Relaxed structures: Fm-3m ScB12(100) on I-4 ZnAl2Te4(100)

5 cells of ScB12(100) on 2 of ZnAl2Te4(100), with [031] along [001]; the film is strained by +2.7% and +1.2% in the plane and −1.3% along its normal. The learned potential PET-MAD placed the film on the substrate, for up to three pairs of terminations. DFT then relaxed up to 6 Å on each side of the interface, with the rest of the substrate held and the rest of the film rigid, and the same atoms of each slab alone.

The interface (24 Al, 180 B, 15 Sc, 48 Te and 12 Zn atoms), relaxed in r2SCAN+rVV10:
279
Lattice="0 11.8358 0 -12.012 0 0 0 0 43.2" pbc="T T F"
Te -7.456 7.337 6.964
Te -1.45 7.337 6.964
Te -10.567 10.41 7.047
Te -4.561 10.41 7.047
Al -6.044 8.815 8.469
Al -0.038 8.815 8.469
Zn -8.61 6.426 8.992
Zn -2.604 6.426 8.992
Al -9.418 11.357 9.061
Al -3.412 11.357 9.061
Te -10.584 1.603 10.069
Te -4.578 1.603 10.069
Te -7.423 4.353 10.099
Te -1.417 4.353 10.099
Te -10.53 7.556 10.3
Te -4.524 7.556 10.3
Te -7.498 10.209 10.291
Te -1.492 10.209 10.291
Zn -6.01 0.029 11.709
Zn -0.004 0.029 11.709
Al -8.997 2.972 11.7
Al -2.991 2.972 11.7
Al -12.007 5.905 11.695
Al -6.001 5.905 11.695
Te -7.575 7.488 13.109
Te -1.569 7.488 13.109
Te -10.422 10.266 13.129
Te -4.416 10.266 13.129
Te -7.44 1.57 13.285
Te -1.434 1.57 13.285
Te -10.599 4.348 13.265
Te -4.593 4.348 13.265
Al -9.009 0 14.698
Al -3.003 0 14.698
Zn -9.009 5.918 14.698
Zn -3.003 5.918 14.698
Al -6.006 8.877 14.698
Al 0 8.877 14.698
Te -10.578 1.57 16.112
Te -4.572 1.57 16.112
Te -7.419 4.348 16.132
Te -1.413 4.348 16.132
Te -10.443 7.488 16.288
Te -4.437 7.488 16.288
Te -7.596 10.266 16.268
Te -1.59 10.266 16.268
Zn -6.006 0 17.701
Zn 0 0 17.701
Al -9.009 2.959 17.701
Al -3.003 2.959 17.701
Al -6.006 5.918 17.701
Al 0 5.918 17.701
Te -7.575 7.488 19.115
Te -1.569 7.488 19.115
Te -10.422 10.266 19.135
Te -4.416 10.266 19.135
Te -7.44 1.57 19.291
Te -1.434 1.57 19.291
Te -10.599 4.348 19.271
Te -4.593 4.348 19.271
Al -5.984 8.846 20.724
Al -8.996 11.791 20.673
Al -2.931 11.759 20.662
Zn -9.119 6.019 20.758
Zn -3.103 6.05 20.775
Al -11.967 8.825 20.753
Te -4.544 1.653 21.77
Te -7.311 4.451 21.863
Te -10.689 1.123 22.165
Te -1.263 4.833 22.22
Te -1.727 10.073 22.292
Te -7.576 10.236 22.346
Te -4.656 7.444 22.448
Te -10.466 7.588 22.52
Al -9.025 2.851 22.91
Al -2.944 3.136 23.2
Zn -6.049 0.242 23.26
Al -6.559 6.059 23.966
Al -0.026 6.218 24.392
Te -1.463 1.655 24.642
Te -10.41 4.126 24.64
Zn -1.11 10.917 24.716
Te -7.379 1.874 24.837
Te -4.167 4.676 24.916
B -0.687 6.328 26.524
B -7.839 0.71 26.738
B -2.406 1.751 26.712
B -4.779 9.888 26.734
B -0.513 10.492 26.664
B -11.835 0.438 26.846
B -6.841 3.182 26.777
B -5.287 3.859 26.756
B -9.567 4.301 26.751
B -9.44 7.56 26.833
B -5.293 8.199 26.759
B -3.257 3.19 26.911
Sc -0.327 3.485 26.919
B -2.161 5.601 26.927
B -9.976 5.929 26.902
Sc -7.446 5.974 26.897
B -7.045 11.112 26.932
Sc -5.17 1.145 27.036
B -10.519 1.404 26.992
B -4.716 6.651 27.03
Sc -2.704 8.287 27.032
B -8.05 8.465 27.043
B -11.892 8.979 27.002
Sc -9.852 10.707 27.048
B -3.379 10.819 26.994
B -10.021 2.866 27.737
B -8.232 3.678 27.744
B -2.906 0.431 27.752
B -11.516 5.891 27.834
B -0.386 7.577 27.796
B -9.075 1.168 27.877
B -1.124 1.245 27.891
B -5.17 5.242 27.884
B -10.628 8.416 27.926
B -7.613 9.857 27.898
B -1.956 10.59 27.909
B -7.418 1.985 27.962
B -2.632 4.374 28.027
B -3.452 6.036 27.977
B -6.672 8.197 27.96
B -5.867 10.64 28.015
B -4.285 3.703 28.142
B -5.136 9.073 28.24
B -0.409 11.431 28.163
B -10.053 6.84 28.305
B -3.95 0.842 29.09
B -11.102 3.168 29.066
B -11.889 4.769 29.117
B -7.901 4.768 29.107
B -6.322 5.546 29.11
B -1.484 7.91 29.104
B -8.704 10.295 29.141
B -9.481 0.056 29.18
B -0.696 2.345 29.161
B -7.112 7.098 29.206
B -3.069 7.115 29.24
B -10.299 9.523 29.195
B -2.291 9.481 29.186
B -5.511 11.807 29.22
B -6.315 1.619 29.255
B -4.672 2.47 29.26
B -1.518 3.983 29.269
B -8.855 6.378 29.444
B -3.973 8.722 29.42
B -11.195 11.113 29.352
B -6.722 0.305 30.429
B -10.617 0.546 30.43
B -3.445 1.864 30.447
B -11.388 2.081 30.422
Sc -8.704 2.369 30.399
B -1.899 2.656 30.415
B -5.873 2.886 30.444
B -10.673 4.228 30.416
B -6.65 4.41 30.423
B -9.095 4.961 30.426
B -0.991 5.253 30.408
B -1.766 6.79 30.443
B -1.056 8.986 30.441
B -9.004 9.167 30.447
B -11.515 9.747 30.44
B -3.386 10.021 30.448
B -8.273 11.392 30.45
B -4.168 11.554 30.435
Sc -1.509 11.829 30.433
Sc -3.895 4.774 30.491
B -5.865 6.6 30.45
Sc -11.14 7.175 30.508
B -4.312 7.362 30.459
B -8.217 7.649 30.455
Sc -6.342 9.516 30.479
B -6.357 1.618 31.545
B -1.552 3.985 31.545
B -8.759 6.352 31.545
B -3.954 8.719 31.545
B -11.161 11.086 31.545
B -9.492 0.024 31.69
B -5.484 0.004 31.666
B -4.687 2.391 31.69
B -0.68 2.371 31.666
B -7.887 4.738 31.666
B -11.894 4.758 31.69
B -7.089 7.125 31.69
B -3.082 7.105 31.666
B -10.289 9.472 31.666
B -2.284 9.493 31.69
B -3.911 0.814 31.797
B -11.118 3.181 31.797
B -6.313 5.548 31.797
B -1.508 7.915 31.797
B -8.715 10.283 31.797
B -7.487 1.987 32.796
B -2.682 4.354 32.796
B -9.89 6.722 32.796
B -5.085 9.089 32.796
B -0.28 11.456 32.796
B -2.732 0.431 32.947
B -9.091 1.198 32.896
B -1.086 1.202 32.879
B -9.94 2.798 32.947
B -8.293 3.569 32.879
B -4.286 3.565 32.896
B -5.135 5.165 32.947
B -11.493 5.932 32.896
B -3.488 5.936 32.879
B -0.33 7.532 32.947
B -10.695 8.303 32.879
B -6.689 8.299 32.896
B -7.537 9.9 32.947
B -5.89 10.67 32.879
B -1.884 10.666 32.896
Sc -5.099 1.203 33.893
Sc -0.294 3.57 33.893
Sc -7.501 5.937 33.893
Sc -2.696 8.304 33.893
Sc -9.903 10.671 33.893
B -11.846 0.709 34.122
B -7.78 0.859 34.123
B -10.335 1.555 34.132
B -2.285 1.655 34.13
B -7.041 3.076 34.122
B -2.975 3.226 34.123
B -5.53 3.922 34.132
B -9.492 4.022 34.13
B -2.236 5.443 34.122
B -10.182 5.593 34.123
B -0.725 6.289 34.132
B -4.687 6.389 34.13
B -9.444 7.81 34.122
B -5.378 7.96 34.123
B -7.933 8.656 34.132
B -11.895 8.757 34.13
B -4.639 10.178 34.122
B -0.573 10.327 34.123
B -3.128 11.024 34.132
B -7.09 11.124 34.13
B -9.135 0.993 35.279
B -0.997 1.4 35.288
B -4.33 3.36 35.279
B -8.204 3.767 35.288
B -11.537 5.728 35.279
B -3.399 6.134 35.288
B -6.733 8.095 35.279
B -10.606 8.501 35.288
B -1.928 10.462 35.279
B -5.801 10.868 35.288
B -2.374 0.315 35.521
B -9.581 2.682 35.521
B -4.776 5.049 35.521
B -11.983 7.416 35.521
B -7.178 9.783 35.521
B -7.795 2.088 35.56
B -2.99 4.455 35.56
B -10.197 6.822 35.56
B -5.393 9.189 35.56
B -0.588 11.556 35.56
B -5.335 0.412 36.244
B -4.817 1.984 36.245
B -0.53 2.779 36.244
B -0.012 4.351 36.245
B -7.737 5.146 36.244
B -7.22 6.718 36.245
B -2.932 7.513 36.244
B -2.415 9.085 36.245
B -10.14 9.881 36.244
B -9.622 11.453 36.245
B -3.721 0.756 36.308
B -6.433 1.648 36.34
B -10.928 3.123 36.308
B -1.628 4.015 36.34
B -6.124 5.49 36.308
B -8.835 6.382 36.34
B -1.319 7.857 36.308
B -4.03 8.749 36.34
B -8.526 10.225 36.308
B -11.237 11.117 36.34

The strained slab of Fm-3m ScB12(100) alone (180 B and 15 Sc atoms), relaxed in r2SCAN+rVV10:
195
Lattice="0 11.8358 0 -12.012 0 0 0 0 23.04" pbc="T T F"
B -11.968 0.45 6.729
B -7.726 1.134 6.721
B -7.163 2.817 6.729
B -2.922 3.501 6.721
B -2.358 5.184 6.729
B -10.129 5.867 6.721
B -9.566 7.551 6.729
B -5.324 8.235 6.721
B -4.761 9.918 6.729
B -0.519 10.602 6.721
Sc -5.223 1.229 7.008
B -10.579 1.392 6.96
B -2.389 1.919 6.957
Sc -0.419 3.597 7.008
B -5.774 3.759 6.96
B -9.596 4.285 6.956
Sc -7.626 5.964 7.008
B -0.969 6.126 6.96
B -4.791 6.652 6.956
Sc -2.821 8.331 7.008
B -8.177 8.493 6.961
B -11.998 9.02 6.957
Sc -10.028 10.698 7.008
B -3.372 10.86 6.961
B -7.194 11.387 6.957
B -2.948 0.495 7.704
B -10.155 2.862 7.704
B -5.351 5.229 7.704
B -0.546 7.596 7.704
B -7.753 9.963 7.704
B -9.154 1.167 7.871
B -1.12 1.257 7.882
B -4.349 3.534 7.87
B -8.327 3.624 7.882
B -11.557 5.901 7.87
B -3.522 5.991 7.882
B -6.752 8.268 7.87
B -10.729 8.358 7.882
B -1.947 10.635 7.871
B -5.924 10.725 7.882
B -7.617 2.024 8.202
B -2.813 4.391 8.202
B -10.02 6.759 8.202
B -5.215 9.126 8.202
B -0.41 11.493 8.202
B -3.992 0.833 9.052
B -11.199 3.2 9.052
B -6.394 5.567 9.052
B -1.589 7.934 9.052
B -8.796 10.302 9.052
B -5.561 0.008 9.168
B -9.552 0.057 9.158
B -4.747 2.424 9.158
B -0.756 2.375 9.168
B -7.963 4.742 9.168
B -11.954 4.791 9.158
B -3.158 7.109 9.168
B -7.149 7.158 9.158
B -10.366 9.476 9.168
B -2.345 9.525 9.158
B -6.441 1.642 9.384
B -1.636 4.009 9.384
B -8.843 6.376 9.384
B -4.038 8.743 9.384
B -11.245 11.11 9.384
B -6.756 0.256 10.423
B -10.645 0.562 10.425
B -3.511 1.862 10.408
B -11.427 2.094 10.405
B -1.951 2.623 10.423
B -5.841 2.929 10.425
B -10.719 4.229 10.408
B -6.622 4.461 10.405
B -9.158 4.99 10.423
B -1.036 5.296 10.425
B -5.914 6.596 10.408
B -1.817 6.828 10.405
B -4.354 7.357 10.423
B -8.243 7.663 10.425
B -1.109 8.963 10.408
B -9.024 9.196 10.405
B -11.561 9.724 10.423
B -3.438 10.03 10.425
B -8.316 11.331 10.408
B -4.22 11.563 10.405
Sc -1.555 0.027 10.485
Sc -8.762 2.394 10.485
Sc -3.957 4.761 10.485
Sc -11.165 7.128 10.485
Sc -6.36 9.496 10.485
B -6.397 1.622 11.524
B -1.592 3.989 11.524
B -8.799 6.357 11.524
B -3.994 8.724 11.524
B -11.201 11.091 11.524
B -5.524 0.008 11.646
B -0.72 2.375 11.646
B -7.927 4.742 11.646
B -3.122 7.109 11.646
B -10.329 9.476 11.646
B -9.532 0.028 11.67
B -4.727 2.396 11.67
B -11.934 4.763 11.67
B -7.129 7.13 11.67
B -2.325 9.497 11.67
B -3.951 0.818 11.776
B -11.158 3.185 11.776
B -6.353 5.553 11.776
B -1.548 7.92 11.776
B -8.755 10.287 11.776
B -7.527 1.992 12.776
B -2.722 4.359 12.776
B -9.93 6.726 12.776
B -5.125 9.093 12.776
B -0.32 11.46 12.776
B -2.772 0.435 12.927
B -9.131 1.202 12.876
B -1.126 1.206 12.859
B -9.98 2.803 12.927
B -8.333 3.573 12.859
B -4.326 3.57 12.876
B -5.175 5.17 12.927
B -11.533 5.937 12.876
B -3.528 5.94 12.859
B -0.37 7.537 12.927
B -10.735 8.308 12.859
B -6.729 8.304 12.876
B -7.577 9.904 12.927
B -5.93 10.675 12.859
B -1.924 10.671 12.876
Sc -5.139 1.207 13.873
Sc -0.334 3.574 13.873
Sc -7.541 5.942 13.873
Sc -2.736 8.309 13.873
Sc -9.944 10.676 13.873
B -11.886 0.713 14.102
B -7.82 0.863 14.103
B -10.375 1.559 14.112
B -2.325 1.66 14.11
B -7.081 3.08 14.102
B -3.015 3.23 14.103
B -5.57 3.926 14.112
B -9.532 4.027 14.11
B -2.276 5.448 14.102
B -10.223 5.598 14.103
B -0.765 6.294 14.112
B -4.727 6.394 14.11
B -9.483 7.815 14.102
B -5.418 7.965 14.103
B -7.973 8.661 14.112
B -11.935 8.761 14.11
B -4.679 10.182 14.102
B -0.613 10.332 14.103
B -3.168 11.028 14.112
B -7.13 11.128 14.11
B -9.175 0.998 15.258
B -1.037 1.404 15.268
B -4.37 3.365 15.258
B -8.244 3.771 15.268
B -11.578 5.732 15.258
B -3.439 6.139 15.268
B -6.773 8.099 15.258
B -10.646 8.506 15.268
B -1.968 10.466 15.258
B -5.842 10.873 15.268
B -2.414 0.319 15.501
B -7.835 2.092 15.54
B -9.621 2.686 15.501
B -3.03 4.459 15.54
B -4.816 5.053 15.501
B -10.237 6.826 15.54
B -0.011 7.421 15.501
B -5.433 9.194 15.54
B -7.218 9.788 15.501
B -0.628 11.561 15.54
B -5.375 0.416 16.224
B -4.857 1.988 16.224
B -0.57 2.784 16.224
B -0.052 4.356 16.224
B -7.777 5.151 16.224
B -7.26 6.723 16.224
B -2.972 7.518 16.224
B -2.455 9.09 16.224
B -10.18 9.885 16.224
B -9.662 11.457 16.224
B -3.761 0.76 16.288
B -6.473 1.653 16.32
B -10.968 3.127 16.288
B -1.668 4.02 16.32
B -6.164 5.495 16.288
B -8.875 6.387 16.32
B -1.359 7.862 16.288
B -4.07 8.754 16.32
B -8.566 10.229 16.288
B -11.277 11.121 16.32

The interface (24 Al, 180 B, 15 Sc, 48 Te and 12 Zn atoms), relaxed in r2SCAN+rVV10:
279
Lattice="0 11.8358 0 -12.012 0 0 0 0 43.2" pbc="T T F"
Te -7.456 7.337 7.173
Te -1.45 7.337 7.173
Te -10.567 10.41 7.257
Te -4.561 10.41 7.257
Al -6.044 8.815 8.679
Al -0.038 8.815 8.679
Zn -8.61 6.426 9.201
Zn -2.604 6.426 9.201
Al -9.418 11.357 9.271
Al -3.412 11.357 9.271
Te -10.584 1.603 10.279
Te -4.578 1.603 10.279
Te -7.423 4.353 10.309
Te -1.417 4.353 10.309
Te -10.53 7.556 10.509
Te -4.524 7.556 10.509
Te -7.498 10.209 10.5
Te -1.492 10.209 10.5
Zn -6.01 0.029 11.918
Zn -0.004 0.029 11.918
Al -8.997 2.972 11.91
Al -2.991 2.972 11.91
Al -12.007 5.905 11.904
Al -6.001 5.905 11.904
Te -7.575 7.488 13.318
Te -1.569 7.488 13.318
Te -10.422 10.266 13.339
Te -4.416 10.266 13.339
Te -7.44 1.57 13.495
Te -1.434 1.57 13.495
Te -10.599 4.348 13.475
Te -4.593 4.348 13.475
Al -9.009 0 14.908
Al -3.003 0 14.908
Zn -9.009 5.918 14.908
Zn -3.003 5.918 14.908
Al -6.006 8.877 14.908
Al 0 8.877 14.908
Te -10.578 1.57 16.321
Te -4.572 1.57 16.321
Te -7.419 4.348 16.342
Te -1.413 4.348 16.342
Te -10.443 7.488 16.498
Te -4.437 7.488 16.498
Te -7.596 10.266 16.478
Te -1.59 10.266 16.478
Zn -6.006 0 17.911
Zn 0 0 17.911
Al -9.009 2.959 17.911
Al -3.003 2.959 17.911
Al -6.006 5.918 17.911
Al 0 5.918 17.911
Te -7.575 7.488 19.324
Te -1.569 7.488 19.324
Te -10.422 10.266 19.345
Te -4.416 10.266 19.345
Te -7.44 1.57 19.501
Te -1.434 1.57 19.501
Te -10.599 4.348 19.481
Te -4.593 4.348 19.481
Zn -9.18 6.125 20.922
Al -8.915 11.717 20.879
Al -2.862 11.652 20.893
Zn -3.161 6.09 20.967
Al -5.984 8.842 20.976
Al -0.056 8.942 20.962
Te -7.219 4.78 22.07
Te -10.752 1.186 22.231
Te -4.56 1.284 22.183
Te -1.251 4.8 22.218
Te -10.476 7.672 22.635
Te -7.482 10.302 22.593
Te -1.52 10.287 22.6
Al -8.979 3.05 22.781
Te -4.541 7.554 22.814
Al -2.74 2.892 23.098
Al -0.009 6.175 24.244
Al -6.303 5.996 24.261
Zn -5.687 11.775 24.277
Zn -9.8 0.086 24.408
Te -7.53 1.87 24.524
Te -10.405 4.154 24.616
Te -4.478 3.969 24.689
Te -1.256 1.751 24.901
B -8.824 1.132 26.257
B -4.405 2.456 26.348
B -9.202 4.871 26.349
B -0.342 6.854 26.283
B -5.675 10.909 26.307
B -1.599 3.43 26.357
B -6.46 5.749 26.398
B -8.061 6.132 26.425
B -1.969 7.245 26.409
B -11.289 8.165 26.388
B -4.059 10.543 26.39
B -11.571 0.209 26.482
B -7.525 4.474 26.493
B -0.897 8.506 26.523
B -5.146 9.275 26.497
B -6.772 9.662 26.452
B -9.963 11.643 26.456
B -10.434 1.505 26.603
B -2.833 2.026 26.56
B -3.186 3.867 26.56
B -9.929 8.605 27.226
B -5.102 6.209 27.292
B -3.308 6.82 27.27
B -8.12 9.194 27.264
B -2.701 10.947 27.255
B -7.565 1.438 27.375
B -5.677 2.096 27.374
B -0.341 3.852 27.375
B -0.883 11.56 27.373
B -6.176 0.408 27.479
B -7.11 3.148 27.542
B -10.388 4.539 27.511
B -11.872 5.511 27.474
B -8.579 7.491 27.514
B -4.685 7.907 27.456
B -1.352 9.848 27.512
B -10.937 2.798 27.612
B -9.517 10.289 27.573
B -2.324 0.786 27.697
B -3.721 5.131 27.671
B -7.414 0.201 28.734
B -5.008 0.85 28.688
B -0.976 1.065 28.727
B -9.735 3.309 28.745
B -5.848 3.449 28.703
B -5.127 5.002 28.732
B -0.987 4.961 28.733
B -2.501 5.785 28.705
B -10.721 5.878 28.72
B -5.824 7.259 28.701
B -9.957 7.41 28.686
B -7.371 8.035 28.669
B -3.455 8.197 28.676
B -10.669 9.541 28.708
B -2.732 9.758 28.698
B -0.183 10.354 28.704
B -8.172 10.509 28.676
B -3.496 11.812 28.729
B -8.231 2.515 28.758
B -0.266 2.612 28.754
Sc -10.175 0.604 28.9
Sc -2.898 3.007 28.887
Sc -7.759 5.331 28.87
Sc -0.574 7.659 28.884
Sc -5.455 10.088 28.89
B -5.307 2.199 29.821
B -10.129 4.611 29.829
B -2.222 0.618 29.9
B -3.783 5.33 29.884
B -2.948 6.977 29.877
B -8.611 7.7 29.933
B -7.746 9.294 29.868
B -9.408 10.082 29.924
B -0.528 11.659 29.86
B -6.209 0.638 30.015
B -7.824 1.367 30.018
B -6.982 2.934 30.006
B -11.003 2.992 29.969
B -0.615 3.772 30.026
B -11.792 5.321 30.034
B -5.413 6.136 30.026
B -4.604 7.708 29.982
B -10.21 8.498 30.042
B -1.408 10.058 29.957
B -2.989 10.843 30.068
B -11.368 0.227 31.024
B -4.161 2.594 31.024
B -8.966 4.961 31.024
B -1.759 7.329 31.024
B -6.564 9.696 31.024
B -10.604 1.807 31.14
B -3.397 4.175 31.14
B -8.202 6.542 31.14
B -0.995 8.909 31.14
B -5.799 11.276 31.14
B -2.593 1.772 31.161
B -7.398 4.139 31.161
B -0.191 6.506 31.161
B -4.996 8.874 31.161
B -9.8 11.241 31.161
B -8.934 1.026 31.277
B -1.726 3.393 31.277
B -6.531 5.761 31.277
B -11.336 8.128 31.277
B -4.129 10.495 31.277
B -11.828 1.255 32.385
B -3.915 1.499 32.383
Sc -6.574 1.795 32.385
B -1.36 2.03 32.37
B -9.485 2.331 32.368
B -4.62 3.622 32.385
B -8.72 3.866 32.383
Sc -11.379 4.162 32.385
B -6.165 4.397 32.37
B -2.278 4.698 32.368
B -9.425 5.989 32.385
B -1.513 6.233 32.383
Sc -4.171 6.529 32.385
B -10.969 6.764 32.37
B -7.083 7.065 32.368
B -2.218 8.356 32.385
B -6.318 8.601 32.383
Sc -8.976 8.896 32.385
B -3.762 9.132 32.37
B -11.888 9.433 32.368
B -7.023 10.724 32.385
B -11.123 10.968 32.383
Sc -1.769 11.264 32.385
B -8.567 11.499 32.37
B -4.681 11.8 32.368
B -8.892 1.043 33.403
B -1.685 3.41 33.403
B -6.489 5.777 33.403
B -11.294 8.144 33.403
B -4.087 10.512 33.403
B -10.579 1.815 33.634
B -2.566 1.786 33.616
B -7.371 4.154 33.616
B -3.372 4.182 33.634
B -8.177 6.549 33.634
B -0.163 6.521 33.616
B -4.968 8.888 33.616
B -0.97 8.916 33.634
B -9.773 11.255 33.616
B -5.775 11.283 33.634
B -11.356 0.226 33.742
B -4.148 2.593 33.742
B -8.953 4.96 33.742
B -1.746 7.327 33.742
B -6.551 9.694 33.742
B -7.714 1.426 34.597
B -0.507 3.793 34.597
B -5.312 6.16 34.597
B -10.117 8.528 34.597
B -2.91 10.895 34.597
B -6.185 0.559 34.927
B -2.212 0.66 34.91
B -10.99 2.926 34.927
B -7.016 3.027 34.91
B -3.783 5.293 34.927
B -11.821 5.395 34.91
B -8.588 7.66 34.927
B -4.614 7.762 34.91
B -1.38 10.028 34.927
B -9.419 10.129 34.91
B -5.205 2.252 35.076
B -10.009 4.62 35.076
B -2.802 6.987 35.076
B -7.607 9.354 35.076
B -0.4 11.721 35.076
Sc -10.101 0.634 35.754
B -4.752 0.772 35.842
B -0.944 1.335 35.844
Sc -2.893 3.001 35.754
B -9.557 3.139 35.842
B -5.749 3.702 35.844
Sc -7.698 5.368 35.754
B -2.35 5.506 35.842
B -10.553 6.069 35.844
Sc -0.491 7.735 35.754
B -7.155 7.873 35.842
B -3.346 8.436 35.844
Sc -5.296 10.102 35.754
B -11.959 10.24 35.842
B -8.151 10.803 35.844
B -7.621 0.531 36.08
B -8.18 2.212 36.071
B -0.414 2.899 36.08
B -0.973 4.579 36.071
B -5.218 5.266 36.08
B -5.777 6.946 36.071
B -10.023 7.633 36.08
B -10.582 9.313 36.071
B -2.816 10 36.08
B -3.375 11.68 36.071

The strained slab of Fm-3m ScB12(100) alone (180 B and 15 Sc atoms), relaxed in r2SCAN+rVV10:
195
Lattice="0 11.8358 0 -12.012 0 0 0 0 23.04" pbc="T T F"
B -2.708 2.096 6.618
B -7.512 4.463 6.618
B -0.305 6.83 6.618
B -5.11 9.198 6.618
B -9.915 11.565 6.618
B -8.824 0.914 6.745
B -1.616 3.281 6.745
B -6.421 5.648 6.745
B -11.226 8.015 6.745
B -4.019 10.382 6.745
B -11.488 0.007 6.807
B -4.281 2.374 6.807
B -9.086 4.741 6.807
B -1.878 7.108 6.807
B -6.683 9.475 6.807
B -10.432 1.293 6.899
B -3.225 3.661 6.899
B -8.03 6.028 6.899
B -0.823 8.395 6.899
B -5.628 10.762 6.899
B -7.479 1.419 7.506
B -0.272 3.786 7.506
B -5.077 6.153 7.506
B -9.882 8.52 7.506
B -2.674 10.887 7.506
B -2.242 0.722 7.606
B -5.669 2.007 7.556
B -7.047 3.089 7.606
B -10.474 4.374 7.556
B -11.852 5.456 7.606
B -3.266 6.741 7.556
B -4.644 7.823 7.606
B -8.071 9.108 7.556
B -9.449 10.191 7.606
B -0.864 11.475 7.556
B -6.128 0.305 7.853
B -10.933 2.673 7.853
B -3.726 5.04 7.853
B -8.53 7.407 7.853
B -1.323 9.774 7.853
B -3.343 0.173 8.925
B -4.901 0.958 8.928
B -1.115 1.042 8.903
B -8.147 2.54 8.925
B -0.342 2.596 8.95
B -9.706 3.325 8.928
B -5.919 3.409 8.904
B -0.94 4.907 8.925
B -2.499 5.692 8.928
B -10.724 5.777 8.904
B -5.745 7.275 8.925
B -7.304 8.059 8.928
B -3.517 8.144 8.903
B -10.55 9.642 8.925
B -0.097 10.426 8.928
B -8.322 10.511 8.904
B -7.549 0.228 8.95
B -5.146 4.963 8.95
B -9.951 7.33 8.95
B -2.744 9.697 8.95
Sc -10.162 0.559 9.197
Sc -2.954 2.926 9.197
Sc -7.759 5.293 9.197
Sc -0.552 7.66 9.197
Sc -5.357 10.027 9.197
B -6.191 0.565 10.141
B -5.332 2.194 10.086
B -10.996 2.932 10.141
B -10.136 4.561 10.086
B -3.789 5.299 10.141
B -2.929 6.928 10.085
B -8.594 7.667 10.141
B -7.734 9.295 10.086
B -1.387 10.034 10.141
B -0.527 11.663 10.086
B -2.176 0.552 10.261
B -7.818 1.37 10.251
B -6.981 2.919 10.261
B -0.611 3.737 10.251
B -11.786 5.286 10.261
B -5.415 6.104 10.251
B -4.579 7.654 10.261
B -10.22 8.471 10.251
B -9.384 10.021 10.261
B -3.013 10.838 10.251
B -11.37 0.22 11.263
B -4.163 2.587 11.263
B -8.968 4.954 11.263
B -1.761 7.321 11.263
B -6.565 9.688 11.263
B -10.606 1.8 11.378
B -2.595 1.765 11.4
B -7.4 4.132 11.4
B -3.399 4.167 11.378
B -8.204 6.534 11.378
B -0.193 6.499 11.4
B -4.997 8.866 11.4
B -0.996 8.901 11.378
B -9.802 11.233 11.4
B -5.801 11.268 11.378
B -8.935 1.019 11.516
B -1.728 3.386 11.516
B -6.533 5.753 11.516
B -11.338 8.12 11.516
B -4.131 10.488 11.516
B -11.829 1.248 12.623
B -3.917 1.492 12.622
Sc -6.576 1.788 12.624
B -1.361 2.023 12.609
B -9.487 2.324 12.607
B -4.622 3.615 12.623
B -8.722 3.859 12.622
Sc -11.38 4.155 12.624
B -6.166 4.39 12.609
B -2.28 4.691 12.607
B -9.427 5.982 12.623
B -1.515 6.226 12.622
Sc -4.173 6.522 12.624
B -10.971 6.757 12.609
B -7.085 7.058 12.607
B -2.22 8.349 12.623
B -6.319 8.593 12.622
Sc -8.978 8.889 12.624
B -3.764 9.124 12.609
B -11.89 9.425 12.607
B -7.024 10.716 12.623
B -11.124 10.96 12.622
Sc -1.771 11.256 12.624
B -8.569 11.492 12.609
B -4.682 11.792 12.607
B -8.894 1.036 13.641
B -1.687 3.403 13.641
B -6.491 5.77 13.641
B -11.296 8.137 13.641
B -4.089 10.504 13.641
B -10.581 1.807 13.873
B -2.567 1.779 13.855
B -7.372 4.146 13.855
B -3.374 4.174 13.873
B -8.179 6.542 13.873
B -0.165 6.513 13.855
B -4.97 8.88 13.855
B -0.972 8.909 13.873
B -9.775 11.248 13.855
B -5.776 11.276 13.873
B -11.357 0.218 13.98
B -4.15 2.585 13.98
B -8.955 4.952 13.98
B -1.748 7.32 13.98
B -6.553 9.687 13.98
B -7.716 1.419 14.835
B -0.509 3.786 14.835
B -5.314 6.153 14.835
B -10.119 8.52 14.835
B -2.911 10.887 14.835
B -2.213 0.653 15.149
B -7.018 3.02 15.149
B -11.823 5.387 15.149
B -4.616 7.754 15.149
B -9.421 10.121 15.149
B -6.187 0.552 15.166
B -10.992 2.919 15.166
B -3.785 5.286 15.166
B -8.589 7.653 15.166
B -1.382 10.02 15.166
B -5.207 2.245 15.314
B -10.011 4.612 15.314
B -2.804 6.979 15.314
B -7.609 9.347 15.314
B -0.402 11.714 15.314
Sc -10.102 0.626 15.993
Sc -2.895 2.994 15.993
Sc -7.7 5.361 15.993
Sc -0.493 7.728 15.993
Sc -5.298 10.095 15.993
B -4.754 0.764 16.081
B -0.946 1.327 16.083
B -9.559 3.131 16.081
B -5.75 3.694 16.083
B -2.352 5.499 16.081
B -10.555 6.061 16.083
B -7.156 7.866 16.081
B -3.348 8.429 16.083
B -11.961 10.233 16.081
B -8.153 10.796 16.083
B -7.623 0.524 16.319
B -8.182 2.204 16.31
B -0.416 2.891 16.319
B -0.975 4.571 16.31
B -5.22 5.258 16.319
B -5.779 6.939 16.31
B -10.025 7.625 16.319
B -10.584 9.306 16.31
B -2.818 9.993 16.319
B -3.377 11.673 16.31
